Relaxed surfaces of Sn2Te3 (Pnma)

Miller indices refer to the conventional cell with roughly a = 9.8 Å, b = 4.2 Å, c = 15.9 Å. A slab's termination, or an adsorbate's site, needn't be the most stable one. Unless it was free, the lattice is the bulk crystal's, which may come from another functional.

A (102) slab (16 Sn and 24 Te atoms), relaxed in r2SCAN+rVV10 with the first 14 atoms held:
40
Lattice="4.2793 0 0 0 25.0915 0 0 0 24.9482" pbc="T T F"
Te 3.209 4.268 10.272
Te 1.07 17.546 10.844
Sn 3.209 24.31 10.86
Te 1.07 7.696 10.955
Te 1.07 1.248 11.178
Sn 3.209 19.583 11.255
Te 3.209 11.189 11.721
Te 1.07 13.902 13.227
Sn 1.07 5.508 13.693
Te 3.209 23.843 13.77
Te 3.209 17.396 13.993
Sn 1.07 0.781 14.089
Te 3.209 7.546 14.104
Te 1.07 20.824 14.676
Te 1.07 6.096 7.137
Te 3.209 16.061 7.338
Te 3.209 9.612 7.889
Te 3.209 24.449 7.931
Sn 1.07 22.369 8.037
Sn 1.07 17.81 8.056
Te 3.209 20.037 8.095
Sn 1.07 3.416 8.441
Te 1.07 13.091 8.605
Sn 3.209 6.93 9.018
Sn 1.07 10.428 9.786
Sn 3.209 13.968 10.469
Te 1.07 22.208 10.898
Te 3.209 2.884 14.05
Sn 1.07 11.123 14.479
Sn 3.209 14.663 15.163
Sn 1.07 18.161 15.93
Te 3.209 12.001 16.343
Sn 3.209 21.675 16.507
Sn 3.209 2.723 16.911
Te 1.07 5.054 16.853
Sn 3.209 7.281 16.892
Te 1.07 0.643 17.017
Te 1.07 15.479 17.059
Te 1.07 9.03 17.611
Te 3.209 18.995 17.811

A (001) slab (8 Sn and 12 Te atoms), relaxed in r2SCAN+rVV10 with the first 7 atoms held:
20
Lattice="4.2793 0 0 0 9.8849 0 0 0 29.1821" pbc="T T F"
Sn 1.07 5.09 12.676
Te 1.07 0.185 13.318
Sn 3.209 8.275 14.317
Te 3.209 3.41 14.866
Te 1.07 6.475 15.35
Sn 1.07 1.61 15.899
Te 3.209 9.699 16.897
Te 1.07 3.419 6.865
Te 1.07 7.3 8.112
Sn 3.209 4.937 8.252
Te 3.209 9.226 8.743
Sn 1.07 1.575 9.112
Te 3.209 3.047 10.543
Te 3.209 6.876 11.748
Sn 3.209 4.674 18.2
Te 1.07 2.693 18.617
Te 1.07 7.508 19.426
Sn 3.209 9.49 19.813
Te 3.209 4.488 21.283
Sn 1.07 6.286 22.088

A (101) slab (16 Sn and 24 Te atoms), relaxed in r2SCAN+rVV10:
40
Lattice="4.2793 0 0 0 18.3425 0 0 0 33.1748" pbc="T T F"
Te 3.209 4.043 8.363
Te 3.209 11.413 8.383
Te 1.07 8.041 8.482
Sn 1.07 5.425 9.606
Sn 1.07 12.823 9.801
Sn 3.209 9.05 10.266
Te 3.209 14.936 10.437
Sn 1.07 16.791 11.558
Te 3.209 5.947 11.749
Te 3.209 0.452 11.96
Te 1.07 11.329 12.23
Sn 3.209 13.054 13.424
Te 1.07 7.352 13.487
Sn 1.07 4.219 13.921
Te 1.07 15.687 14.16
Sn 3.209 17.78 14.803
Te 1.07 1.377 15.424
Te 3.209 10.653 15.488
Sn 3.209 7.413 15.675
Te 3.209 4.537 15.934
Te 1.07 13.805 17.241
Sn 1.07 10.93 17.5
Te 1.07 7.689 17.686
Te 3.209 16.965 17.751
Sn 1.07 0.563 18.372
Te 3.209 2.655 19.015
Sn 3.209 14.124 19.254
Te 3.209 10.99 19.688
Sn 1.07 5.289 19.751
Te 3.209 7.013 20.944
Te 1.07 17.891 21.215
Te 1.07 12.395 21.425
Sn 3.209 1.552 21.617
Te 1.07 3.407 22.737
Sn 1.07 9.293 22.908
Sn 3.209 5.52 23.373
Sn 3.209 12.918 23.569
Te 3.209 10.302 24.693
Te 1.07 6.93 24.792
Te 1.07 14.3 24.812

A (103) slab (24 Sn and 36 Te atoms), relaxed in r2SCAN+rVV10 with the first 39 atoms held:
60
Lattice="4.2793 0 0 0 33.4387 0 0 0 30.8189" pbc="T T F"
Te 1.07 25.722 11.538
Sn 3.209 27.801 11.571
Sn 1.07 11.344 11.708
Sn 3.209 14.926 11.724
Sn 1.07 18.512 11.809
Sn 3.209 22.095 11.826
Sn 1.07 5.638 11.962
Te 3.209 7.716 11.996
Te 3.209 3.136 13.128
Sn 1.07 1.062 13.212
Te 3.209 32.447 13.268
Te 3.209 12.562 13.392
Te 1.07 16.057 13.439
Te 3.209 19.632 13.557
Te 1.07 22.573 14.544
Te 3.209 26.148 14.661
Te 1.07 29.643 14.709
Te 1.07 9.758 14.833
Sn 3.209 7.704 14.889
Te 1.07 5.63 14.973
Te 1.07 1.05 16.105
Sn 3.209 3.128 16.138
Sn 1.07 20.11 16.275
Sn 3.209 23.693 16.292
Sn 1.07 27.279 16.376
Sn 3.209 30.861 16.393
Sn 1.07 14.404 16.53
Te 3.209 16.483 16.563
Te 3.209 11.902 17.695
Te 3.209 7.775 17.836
Sn 1.07 9.828 17.779
Te 3.209 21.328 17.959
Te 1.07 24.823 18.007
Te 3.209 28.398 18.124
Te 1.07 31.34 19.111
Te 3.209 1.476 19.229
Te 1.07 4.971 19.276
Te 1.07 14.397 19.541
Sn 3.209 16.471 19.456
Sn 3.209 6.537 7.337
Te 3.209 31.813 7.38
Sn 1.07 2.641 7.778
Sn 1.07 29.837 8.006
Te 3.209 27.623 8.289
Te 3.209 23.576 8.38
Sn 1.07 25.427 8.747
Te 1.07 7.662 8.884
Te 3.209 4.141 9.09
Te 3.209 17.653 10.005
Te 1.07 0.883 10.122
Te 1.07 20.964 10.167
Sn 3.209 32.278 10.307
Te 1.07 30.244 10.821
Te 1.07 18.332 19.93
Sn 3.209 11.958 20.617
Te 1.07 9.905 20.672
Sn 1.07 2.604 20.782
Sn 3.209 5.755 21.402
Te 3.209 3.274 22.787
Te 1.07 6.818 22.972
